Relaxed point defects in WCo7 (P-6m2)

Each is one defect in a periodic cell, named by the atoms that it adds and removes. Nearby atoms may have rearranged, and its site needn't be the most stable one. Unless it was free, the lattice is the bulk crystal's, which may come from another functional.

One interstitial H atom (Co42HW6, net moment 53 μB), relaxed in r2SCAN with the lattice free:
49
Lattice="0 0 8.1144 7.5508 4.3594 0 -7.5508 4.3594 0" pbc="T T T"
H -4.998 5.804 0.932
Co -1.264 0.743 2.002
Co -2.482 2.849 2.002
Co 0.024 2.904 2.006
Co 2.553 2.877 2.021
Co -6.238 5.088 2.021
Co -3.757 5.088 2.021
Co -1.181 5.103 2.002
Co 1.252 5.1 2.002
Co 3.854 5.1 2.002
Co 0.038 7.208 2.002
Co 2.553 7.243 2.006
Co -2.469 7.264 2.006
Co -3.746 2.174 4.032
Co -1.216 2.175 4.032
Co 1.286 2.176 4.033
W -7.517 4.349 4.035
Co -4.998 4.341 4.033
W -2.478 4.349 4.035
Co 0.036 4.343 4.032
Co 5.07 4.343 4.032
W 2.553 4.353 4.035
Co -3.731 6.535 4.033
Co -1.229 6.534 4.032
Co 1.301 6.534 4.032
Co -1.267 0.742 6.06
Co -2.479 2.846 6.06
Co -4.998 2.896 6.062
Co 0.035 2.898 6.062
Co 2.553 2.851 6.06
Co -6.216 5.1 6.06
Co -3.779 5.1 6.06
Co -1.177 5.101 6.06
Co 1.251 5.104 6.06
Co 3.855 5.104 6.06
Co 0.035 7.206 6.06
Co -2.48 7.257 6.062
Co -3.745 2.174 8.091
Co -1.217 2.174 8.091
Co 1.265 2.188 8.077
Co -4.998 4.316 8.077
W -2.469 4.344 8.082
Co 0.036 4.344 8.091
Co 5.07 4.344 8.091
W 2.553 4.365 8.082
Co -3.71 6.547 8.077
Co -1.228 6.533 8.091
Co 1.3 6.534 8.091
W 0.024 8.703 8.082

One interstitial C atom (CCo63W9, net moment 81 μB), relaxed in r2SCAN with the lattice free:
73
Lattice="-7.5484 -4.3732 -0.0065 7.5484 -4.3732 -0.0065 0 0.0178 12.2227" pbc="T T T"
C 0.002 -7.192 1.052
Co -2.547 -5.867 2.023
Co 2.551 -5.867 2.023
Co -5.019 -5.824 2.016
Co 5.023 -5.824 2.016
Co -3.812 -3.625 2.016
Co -1.226 -3.582 2.018
Co 1.23 -3.582 2.018
Co 3.816 -3.625 2.016
Co 0.002 -1.504 2.014
Co 0.002 -5.668 2.104
Co -6.223 -3.648 2.069
Co 6.227 -3.648 2.069
Co -1.253 -6.542 4.075
Co 1.257 -6.542 4.075
Co -5.021 -4.372 4.063
W -2.511 -4.365 4.055
W 2.514 -4.365 4.055
Co 5.025 -4.372 4.063
Co 0.002 -4.34 4.075
Co -3.762 -2.176 4.056
Co -1.266 -2.168 4.065
Co 1.27 -2.168 4.065
Co 3.766 -2.176 4.056
W 0.002 -0.004 4.113
Co -2.523 -5.87 6.083
Co 2.526 -5.87 6.083
Co -5.027 -5.82 6.088
Co 0.002 -5.819 6.11
Co 5.031 -5.82 6.088
Co -6.238 -3.61 6.098
Co -3.811 -3.607 6.088
Co -1.216 -3.608 6.087
Co 1.22 -3.608 6.087
Co 3.815 -3.607 6.088
Co 6.242 -3.61 6.098
Co 0.002 -1.507 6.101
Co -1.252 -6.546 8.113
Co 1.256 -6.546 8.113
Co -5.024 -4.377 8.117
W -2.513 -4.368 8.117
Co 0.002 -4.36 8.126
W 2.517 -4.368 8.117
Co 5.028 -4.377 8.117
Co -3.768 -2.182 8.125
Co -1.273 -2.176 8.113
Co 1.277 -2.176 8.113
Co 3.772 -2.182 8.125
W 0.002 0.012 8.116
Co -2.539 -5.865 10.145
Co 2.543 -5.865 10.145
Co 0.002 -5.802 10.116
Co -6.233 -3.621 10.125
Co 6.236 -3.621 10.125
Co 0.002 -1.549 10.107
Co -3.812 -3.61 10.16
Co -1.224 -3.619 10.153
Co 1.228 -3.619 10.153
Co 3.816 -3.61 10.16
Co -2.506 -1.446 10.156
Co 2.51 -1.446 10.156
Co -1.309 -6.52 12.133
Co 1.313 -6.52 12.133
W 0.002 -0.082 12.084
Co -5.016 -4.376 12.191
W -2.517 -4.364 12.195
Co 0.002 -4.352 12.197
W 2.521 -4.364 12.195
Co 5.02 -4.376 12.191
Co -3.751 -2.168 12.197
Co -1.268 -2.189 12.199
Co 1.272 -2.189 12.199
Co 3.754 -2.168 12.197

One interstitial B atom (BCo63W9, net moment 79.1 μB), relaxed in r2SCAN with the lattice free:
73
Lattice="-7.557 -4.363 0 7.557 -4.363 0 0 0 12.2269" pbc="T T T"
Co -2.512 -5.866 2.016
Co -0.026 -5.804 2.018
Co 2.521 -5.778 1.956
Co -6.332 -3.66 1.956
Co -3.74 -3.66 1.956
Co -1.216 -3.62 2.016
Co 1.224 -3.612 2.016
Co 3.818 -3.612 2.016
Co 6.258 -3.62 2.016
Co -0.003 -1.503 2.016
Co 2.521 -1.489 2.018
Co -2.489 -1.441 2.018
B -5.036 -2.912 3.122
Co -1.262 -6.537 4.064
W -2.505 -4.373 4.076
Co -0.009 -4.368 4.064
W 2.521 -4.352 4.076
Co 5.051 -4.368 4.064
Co -1.254 -2.174 4.064
Co 1.269 -2.193 4.064
Co 3.773 -2.193 4.064
W -0.01 -0.01 4.076
Co 1.177 -6.499 4.167
Co -5.036 -4.463 4.167
Co -3.692 -2.136 4.167
Co -1.296 -7.975 6.106
Co -2.521 -5.867 6.106
Co 2.521 -5.857 6.141
Co -6.264 -3.62 6.141
Co -3.809 -3.62 6.141
Co -1.219 -3.612 6.106
Co 1.219 -3.619 6.106
Co 3.823 -3.619 6.106
Co 0.006 -1.504 6.106
Co -0.027 -5.804 6.156
Co 2.521 -1.491 6.156
Co -2.488 -1.441 6.156
Co -1.255 -6.545 8.144
Co 1.251 -6.541 8.148
Co -5.036 -4.379 8.148
W -2.515 -4.367 8.144
Co 0.002 -4.37 8.144
W 2.521 -4.364 8.144
Co 5.04 -4.37 8.144
Co -3.766 -2.178 8.148
Co -1.261 -2.182 8.144
Co 1.265 -2.183 8.144
Co 3.777 -2.183 8.144
W 0 -0.004 8.144
Co -2.518 -5.876 10.167
Co 2.521 -5.871 10.168
Co 0 -5.819 10.169
Co -6.252 -3.614 10.168
Co -3.82 -3.614 10.168
Co -1.21 -3.61 10.167
Co 1.213 -3.612 10.167
Co 3.829 -3.612 10.167
Co 6.252 -3.61 10.167
Co -2.515 -1.456 10.169
Co 0.003 -1.513 10.167
Co 2.521 -1.459 10.169
W -2.501 -4.375 12.149
W 2.521 -4.348 12.149
W -0.014 -0.012 12.149
Co -3.782 -6.542 12.21
Co -1.25 -6.546 12.21
Co 1.246 -6.539 12.196
Co -5.036 -4.384 12.196
Co 0.005 -4.373 12.21
Co 5.037 -4.373 12.21
Co -3.761 -2.176 12.196
Co -1.265 -2.183 12.21
Co 1.266 -2.179 12.21

One interstitial He atom (Co63HeW9, net moment 81.6 μB), relaxed in r2SCAN with the lattice free:
73
Lattice="7.5671 4.3637 -0.0009 -0.0044 8.7351 0.0009 -0.0024 0.0013 12.2032" pbc="T T T"
Co 2.521 8.716 0
Co 3.794 10.921 0
Co 0.257 2.761 2.034
Co 2.581 2.836 2.038
Co 5.05 2.961 2.039
Co 1.191 5.113 2.038
Co 3.781 5.079 2.037
Co 6.254 5.139 2.037
Co 4.827 7.141 2.036
Co 2.475 7.245 2.04
Co 0.007 7.284 2.038
He 6.348 7.977 2.034
Co 1.349 9.445 2.038
Co 3.781 9.459 2.04
Co 6.311 9.711 2.036
Co 1.267 2.177 4.105
Co -0.004 4.37 4.101
W 2.505 4.359 4.09
Co 5.034 4.361 4.079
W 7.564 4.378 4.09
Co 3.764 6.543 4.097
Co 6.3 6.545 4.1
Co 1.255 6.559 4.08
Co 2.52 8.717 4.076
Co 3.793 10.921 4.076
Co 6.297 10.931 4.097
W 5.022 8.742 4.171
Co -0.003 2.911 6.133
Co 2.529 2.859 6.113
Co 5.039 2.918 6.133
Co 1.21 5.123 6.108
Co 3.814 5.112 6.115
Co 6.255 5.118 6.107
Co 5.031 7.217 6.128
Co 2.508 7.276 6.134
Co 1.303 9.479 6.114
Co 3.736 9.485 6.118
Co 6.347 9.497 6.128
Co 7.561 11.604 6.115
Co 1.254 2.185 8.138
W 2.51 4.364 8.139
Co 5.036 4.365 8.138
W 7.562 4.371 8.138
Co 1.252 6.555 8.139
Co 3.764 6.55 8.139
Co 6.309 6.552 8.139
Co 2.517 8.722 8.14
W 5.041 8.731 8.14
Co 7.562 8.722 8.139
Co 3.787 10.921 8.14
Co 6.291 10.928 8.139
Co -0.003 2.911 10.147
Co 5.039 2.917 10.143
Co 2.508 7.276 10.144
Co 2.528 2.859 10.164
Co 1.211 5.124 10.169
Co 3.814 5.111 10.163
Co 6.254 5.116 10.169
Co -0.005 7.24 10.164
Co 5.03 7.217 10.151
Co 1.303 9.48 10.165
Co 3.736 9.485 10.163
Co 6.346 9.498 10.151
W 5.022 8.742 12.11
Co 1.268 2.177 12.17
Co -0.004 4.371 12.176
W 2.504 4.36 12.186
Co 5.033 4.361 12.198
W 7.562 4.379 12.185
Co 3.763 6.544 12.181
Co 6.299 6.546 12.175
Co 1.254 6.559 12.199
Co 6.296 10.932 12.181

One interstitial O atom (Co63OW9, net moment 84.2 μB), relaxed in r2SCAN with the lattice free:
73
Lattice="-7.5982 -4.3868 0 7.5982 -4.3868 0 0 0 12.1749" pbc="T T T"
Co -2.617 -5.82 2.021
Co 0.002 -5.804 2.021
Co 2.621 -5.82 2.021
Co -1.247 -3.745 2.021
Co 1.251 -3.745 2.021
Co -3.729 -3.597 2.021
Co 3.733 -3.597 2.021
Co -5.966 -3.446 2.021
Co 5.97 -3.446 2.021
Co 0.002 -1.883 2.021
Co -2.571 -1.486 2.021
Co 2.575 -1.486 2.021
O 0.002 -0.001 2.021
Co -1.249 -6.557 4.06
Co 1.253 -6.557 4.06
Co -5.051 -4.413 4.06
W -2.531 -4.388 4.112
Co 0.002 -4.38 4.072
W 2.535 -4.388 4.112
Co 5.055 -4.413 4.06
Co -3.804 -2.198 4.072
Co -1.293 -2.192 4.06
Co 1.297 -2.192 4.06
Co 3.808 -2.198 4.072
W 0.002 -0.001 4.078
Co -2.529 -5.907 6.1
Co 0.002 -5.85 6.11
Co 2.533 -5.907 6.1
Co -6.297 -3.638 6.069
Co -3.847 -3.63 6.1
Co -1.216 -3.626 6.1
Co 1.22 -3.626 6.1
Co 3.851 -3.63 6.1
Co 6.301 -3.638 6.069
Co -2.531 -1.463 6.11
Co 0.002 -1.501 6.069
Co 2.535 -1.463 6.11
Co -1.254 -6.58 8.108
Co 1.258 -6.58 8.108
Co -5.068 -4.397 8.108
W -2.531 -4.388 8.108
Co 0.002 -4.397 8.108
W 2.535 -4.388 8.108
Co 5.072 -4.397 8.108
Co -3.789 -2.19 8.108
Co -1.271 -2.186 8.108
Co 1.275 -2.186 8.108
Co 3.793 -2.19 8.108
W 0.002 -0.001 8.108
Co -2.529 -5.907 10.116
Co 2.533 -5.907 10.116
Co 0.002 -5.85 10.106
Co -6.297 -3.638 10.147
Co -3.847 -3.63 10.116
Co -1.216 -3.626 10.116
Co 1.22 -3.626 10.116
Co 3.851 -3.63 10.116
Co 6.301 -3.638 10.147
Co -2.531 -1.463 10.106
Co 0.002 -1.501 10.147
Co 2.535 -1.463 10.106
W -2.531 -4.388 12.104
Co 0.002 -4.38 12.144
W 2.535 -4.388 12.104
Co -3.804 -2.198 12.144
Co 3.808 -2.198 12.144
W 0.002 -0.001 12.139
Co -1.249 -6.557 12.156
Co 1.253 -6.557 12.156
Co -5.051 -4.413 12.156
Co 5.055 -4.413 12.156
Co -1.293 -2.192 12.156
Co 1.297 -2.192 12.156

One interstitial P atom (Co63PW9, net moment 89.1 μB), relaxed in r2SCAN with the lattice free:
73
Lattice="-7.5563 -4.3765 -0.0066 7.5562 -4.3765 -0.0066 0 0.0171 12.4282" pbc="T T T"
W -7.423 -4.409 0.02
W -2.648 -4.409 0.02
W 2.521 -4.211 0.015
Co -3.294 -6.824 0.279
P -5.036 -3.792 0.303
Co 0.779 -2.448 0.285
Co -1.313 -7.94 2.035
Co -1.202 -3.564 2.041
Co -5.036 -5.818 2.103
Co 0.004 -5.794 2.094
Co 2.521 -5.828 2.098
Co 5.037 -5.794 2.094
Co 1.25 -7.919 2.155
Co -2.461 -5.784 2.168
Co 1.235 -3.657 2.182
Co 3.806 -3.657 2.182
Co -3.764 -3.542 2.162
Co -0.054 -1.407 2.174
Co -3.777 -6.517 4.12
Co -5.036 -4.326 4.128
Co -0.026 -4.339 4.15
Co 5.067 -4.339 4.15
Co 1.262 -2.141 4.127
W -0.001 -8.688 4.181
Co -1.243 -6.528 4.152
Co 1.256 -6.488 4.164
Co 3.786 -6.488 4.164
W -2.514 -4.311 4.187
W 2.521 -4.34 4.217
Co -1.272 -2.151 4.159
Co -5.036 -5.785 6.13
Co -1.306 -7.941 6.247
Co 1.277 -7.929 6.176
Co -2.482 -5.818 6.18
Co 2.521 -5.849 6.234
Co -3.792 -3.553 6.183
Co 1.209 -3.608 6.188
Co 3.832 -3.608 6.188
Co -0.032 -1.442 6.187
Co 0.001 -5.788 6.265
Co 5.04 -5.788 6.265
Co -1.209 -3.564 6.254
Co -3.69 -6.568 8.079
Co -5.036 -4.243 8.095
Co 1.175 -2.192 8.086
W 0.015 -8.716 8.284
Co -1.244 -6.528 8.293
Co 1.265 -6.505 8.285
Co 3.776 -6.505 8.285
W -2.53 -4.34 8.291
Co -0.013 -4.339 8.289
W 2.521 -4.319 8.289
Co 5.054 -4.339 8.289
Co -1.271 -2.152 8.3
Co -5.036 -5.81 9.678
Co 0.018 -5.785 10.263
Co 5.023 -5.785 10.263
Co -6.219 -3.601 10.343
Co -3.852 -3.601 10.343
Co -1.247 -7.984 10.358
Co -2.571 -5.851 10.39
Co 2.521 -5.764 10.362
Co -1.268 -3.607 10.365
Co 1.233 -3.525 10.391
Co 3.808 -3.525 10.391
Co 0.056 -1.474 10.397
Co -5.036 -5.739 11.817
Co -1.1 -6.578 12.345
Co 1.264 -6.384 12.408
Co 3.778 -6.384 12.408
Co -0.121 -4.456 12.358
Co 5.163 -4.456 12.358
Co -1.415 -2.202 12.352

One interstitial Fe atom (Co63FeW9, net moment 87.4 μB), relaxed in r2SCAN with the lattice free:
73
Lattice="-7.621 -4.3996 0 7.621 -4.3996 0 0 0.0001 12.2373" pbc="T T T"
Co 0.002 -7.242 2.035
Co -4.801 -5.978 2.035
Co -2.403 -5.962 2.035
Co 2.408 -5.962 2.035
Co 4.805 -5.978 2.035
Fe 0.002 -5.175 2.035
Co -5.942 -4.073 2.035
Co 5.946 -4.073 2.035
Co -3.746 -3.697 2.035
Co 3.75 -3.697 2.035
Co -1.337 -3.4 2.035
Co 1.341 -3.4 2.035
Co 0.002 -1.447 2.035
Co -3.791 -6.587 4.113
Co -1.238 -6.564 4.087
Co 1.243 -6.564 4.087
Co 3.795 -6.587 4.113
W -2.498 -4.381 4.115
W 2.502 -4.381 4.115
Co -1.301 -2.103 4.095
Co 1.306 -2.103 4.095
W 0.002 -8.754 4.165
Co -5.023 -4.381 4.154
Co 5.027 -4.381 4.154
Co 0.002 -4.251 4.177
Co -1.325 -8.007 6.132
Co 1.329 -8.007 6.132
Co -2.53 -5.888 6.131
Co 2.534 -5.888 6.131
Co -3.834 -3.61 6.14
Co -1.239 -3.582 6.142
Co 1.243 -3.582 6.142
Co 3.838 -3.61 6.14
Co 0.002 -1.487 6.14
Co -5.065 -5.841 6.176
Co 0.002 -5.804 6.156
Co 5.07 -5.841 6.176
W 0.002 -8.76 8.154
Co -3.803 -6.564 8.154
Co -1.255 -6.56 8.154
Co 1.26 -6.56 8.154
Co 3.808 -6.564 8.154
Co -5.075 -4.371 8.154
W -2.533 -4.368 8.154
Co 0.002 -4.36 8.154
W 2.537 -4.368 8.154
Co 5.079 -4.371 8.154
Co -1.275 -2.149 8.153
Co 1.279 -2.149 8.153
Co -5.065 -5.841 10.131
Co 5.07 -5.841 10.131
Co -1.325 -8.007 10.175
Co 1.329 -8.007 10.175
Co -2.53 -5.888 10.176
Co 2.534 -5.888 10.176
Co 0.002 -5.804 10.151
Co -3.834 -3.61 10.167
Co -1.239 -3.582 10.165
Co 1.243 -3.582 10.165
Co 3.838 -3.61 10.167
Co 0.002 -1.487 10.167
W 0.002 -8.754 12.142
Co 0.002 -4.25 12.13
Co -3.791 -6.587 12.194
Co -1.238 -6.564 12.22
Co 1.243 -6.564 12.22
Co 3.795 -6.587 12.194
Co -5.023 -4.381 12.153
W -2.498 -4.381 12.192
W 2.502 -4.381 12.192
Co 5.027 -4.381 12.153
Co -1.301 -2.103 12.212
Co 1.306 -2.103 12.212

One interstitial Zn atom (Co63W9Zn, net moment 84.4 μB), relaxed in r2SCAN with the lattice free:
73
Lattice="-0.0152 -8.7954 0 7.6179 -4.3846 0 0 0 12.2525" pbc="T T T"
Co 7.604 -8.808 -0.001
Co 4.706 -10.477 2.03
Zn 6.92 -10.198 2.03
Co 3.787 -8.315 2.03
Co 1.264 -7.903 2.03
Co 6.244 -7.872 2.03
Co 3.219 -6.223 2.03
Co 5.324 -5.74 2.03
Co 7.612 -5.66 2.03
Co 1.389 -5.319 2.03
Co 3.626 -3.733 2.03
Co 6.176 -3.64 2.03
Co 1.014 -3.24 2.03
Co 2.412 -1.389 2.03
W 5.087 -8.861 4.136
Co 2.51 -8.812 4.098
Co 7.604 -8.808 4.06
Co 1.228 -6.603 4.083
Co 6.348 -6.598 4.109
Co 5.02 -4.433 4.098
W 7.586 -4.366 4.122
Co 1.249 -2.177 4.135
Co 3.726 -2.231 4.106
Co 6.258 -11.048 4.188
Co 3.853 -6.663 4.173
W 2.498 -4.429 4.163
Co 5.009 -10.35 6.144
Co 1.29 -8.052 6.127
Co 3.747 -8.092 6.144
Co 6.366 -8.041 6.123
Co 2.524 -5.954 6.131
Co 7.582 -5.905 6.141
Co 1.184 -3.655 6.118
Co 6.264 -3.674 6.139
Co 7.574 -10.269 6.17
Co 5.059 -5.875 6.19
Co 3.818 -3.67 6.152
Co 2.507 -1.479 6.183
Co 6.317 -11.008 8.156
Co 2.5 -8.816 8.156
W 5.058 -8.818 8.156
Co 7.588 -8.812 8.156
Co 1.228 -6.616 8.156
Co 3.79 -6.62 8.156
Co 6.324 -6.613 8.156
W 2.5 -4.427 8.156
Co 5.046 -4.417 8.156
W 7.598 -4.406 8.156
Co 1.243 -2.222 8.156
Co 3.764 -2.217 8.156
Co 7.574 -10.269 10.142
Co 5.059 -5.875 10.122
Co 2.507 -1.479 10.129
Co 5.009 -10.35 10.168
Co 1.29 -8.052 10.184
Co 3.747 -8.092 10.168
Co 6.366 -8.041 10.189
Co 2.524 -5.954 10.18
Co 7.582 -5.905 10.17
Co 1.184 -3.655 10.193
Co 3.818 -3.67 10.16
Co 6.264 -3.674 10.173
Co 6.258 -11.048 12.124
Co 3.853 -6.663 12.138
W 2.498 -4.429 12.149
W 5.087 -8.861 12.175
Co 2.51 -8.812 12.214
Co 1.228 -6.603 12.228
Co 6.348 -6.598 12.203
Co 5.02 -4.433 12.214
W 7.586 -4.366 12.189
Co 1.249 -2.177 12.176
Co 3.726 -2.231 12.206

One interstitial F atom (Co63FW9, net moment 84.1 μB), relaxed in r2SCAN with the lattice free:
73
Lattice="7.5994 4.3837 0.0017 -0.0033 8.7731 -0.0017 0.0042 -0.0024 12.2366" pbc="T T T"
Co 5.011 4.351 0
Co 1.258 6.63 -0.001
Co 2.983 3.092 1.958
Co 1.23 5.1 2.043
Co 6.322 5.14 2.045
Co 3.907 5.165 2.048
Co 0.002 7.179 2.046
Co 4.962 7.269 2.038
Co 7.197 7.531 2.01
Co 1.334 9.016 1.956
Co 3.768 9.511 2.036
Co 6.306 9.598 2.038
F 1.279 2.177 2.128
Co 2.578 7.136 2.115
Co 5.23 11.729 2.115
Co 0.006 4.39 4.09
Co 5.057 4.374 4.108
Co 1.262 6.579 4.106
Co 3.803 6.576 4.134
Co 6.324 6.556 4.091
Co 2.535 8.749 4.082
W 5.069 8.759 4.109
Co 6.327 10.947 4.134
Co 3.811 10.959 4.082
W 2.531 4.416 4.151
W 7.561 13.129 4.151
Co 1.254 2.191 4.268
Co 2.553 2.871 6.145
Co 1.207 5.139 6.138
Co 3.834 5.132 6.143
Co 6.276 5.141 6.14
Co 2.521 7.299 6.149
Co 5.062 7.257 6.139
Co 1.311 9.499 6.143
Co 3.753 9.519 6.121
Co 6.366 9.516 6.139
Co 7.593 11.642 6.143
Co 5.063 2.923 6.15
Co 7.575 7.312 6.157
Co 5.053 4.366 8.148
Co 1.267 6.586 8.146
W 5.058 8.766 8.147
Co 1.248 2.194 8.162
W 2.517 4.382 8.155
W 7.587 4.385 8.157
Co 3.788 6.577 8.151
Co 6.33 6.576 8.166
Co 2.529 8.761 8.154
Co 7.59 8.759 8.166
Co 3.797 10.958 8.154
Co 6.318 10.96 8.151
Co 5.068 2.928 10.135
Co 2.52 7.293 10.133
Co 2.539 2.871 10.185
Co 3.843 5.135 10.176
Co 6.259 5.138 10.166
Co 1.201 5.156 10.165
Co 5.049 7.26 10.177
Co 7.577 7.311 10.19
Co 1.304 9.511 10.184
Co 3.751 9.52 10.176
Co 6.358 9.527 10.177
Co 7.594 11.633 10.176
Co 1.253 2.191 12.125
W 2.497 4.444 12.131
W 7.523 4.371 12.133
Co 0.005 4.411 12.216
Co 6.305 6.546 12.217
Co 3.785 6.579 12.201
Co 2.557 8.743 12.182
W 5.078 8.754 12.194
Co 3.827 10.943 12.182
Co 6.315 10.961 12.201

One interstitial Ni atom (Co63NiW9, net moment 88.6 μB), relaxed in r2SCAN with the lattice free:
73
Lattice="-7.5502 -4.3929 0.0196 7.5548 -4.4009 -0.0058 -0.0206 -0.019 12.3802" pbc="T T T"
Co -1.31 -6.582 0.024
Co 1.25 -6.641 0.035
Co -0.014 -4.413 0.015
W 2.495 -4.432 0.032
Co 5.006 -4.404 0.004
W 7.527 -4.386 0.035
Co -3.818 -2.247 0.04
Co -1.248 -2.191 0.022
Co 3.714 -2.208 0.038
Co 1.283 -2.204 0.052
Co -4.949 -4.494 1.215
Co -0.158 -5.778 2.041
Co 5.175 -5.716 2.008
Co -1.394 -7.946 2.092
Co 2.465 -5.965 2.11
Co -2.672 -5.822 2.101
Co 1.168 -3.748 2.08
Co 3.796 -3.741 2.08
Co -1.173 -3.606 2.071
Co 0.088 -1.453 2.088
Ni 0.979 -7.846 2.266
Co -3.458 -3.313 2.316
Co 2.482 -1.904 2.399
Co -1.272 -6.614 4.13
Co -5.084 -4.407 4.078
Co -1.366 -2.236 4.1
Co 1.198 -6.555 4.239
Co -0.061 -4.418 4.176
W 2.464 -4.388 4.167
Co 4.992 -4.422 4.17
W 7.464 -4.444 4.214
Co 3.716 -6.552 4.264
W -2.542 -4.456 4.278
Co 1.142 -2.237 4.25
Co 3.787 -2.244 4.25
Co -2.534 -5.942 6.249
Co -0.079 -5.871 6.239
Co 2.462 -5.941 6.217
Co 5.027 -5.87 6.24
Co -6.296 -3.682 6.219
Co -3.879 -3.681 6.232
Co 1.17 -3.705 6.22
Co 3.769 -3.71 6.219
Co -1.252 -3.621 6.226
Co 6.195 -3.631 6.211
Co -0.079 -1.535 6.214
Co 2.469 -1.466 6.195
Co 1.213 -6.565 8.214
Co 3.737 -6.559 8.212
W -2.542 -4.422 8.241
W 7.486 -4.431 8.217
Co 1.157 -2.231 8.177
Co 3.777 -2.232 8.173
Co -1.276 -6.611 8.33
Co -5.082 -4.422 8.331
Co -0.052 -4.416 8.27
W 2.471 -4.388 8.275
Co 4.997 -4.412 8.268
Co -1.33 -2.211 8.322
Co 2.467 -1.883 10.039
Co 1.08 -7.829 10.17
Co -3.712 -3.443 10.173
Co 2.472 -5.912 10.33
Co -1.24 -3.608 10.349
Co -1.365 -8.011 10.37
Co -2.668 -5.87 10.354
Co -0.166 -5.808 10.363
Co 5.104 -5.82 10.358
Co 1.141 -3.732 10.359
Co 3.803 -3.735 10.351
Co 0.061 -1.465 10.359
Co -5.104 -4.581 11.453
W -2.556 -4.402 12.389
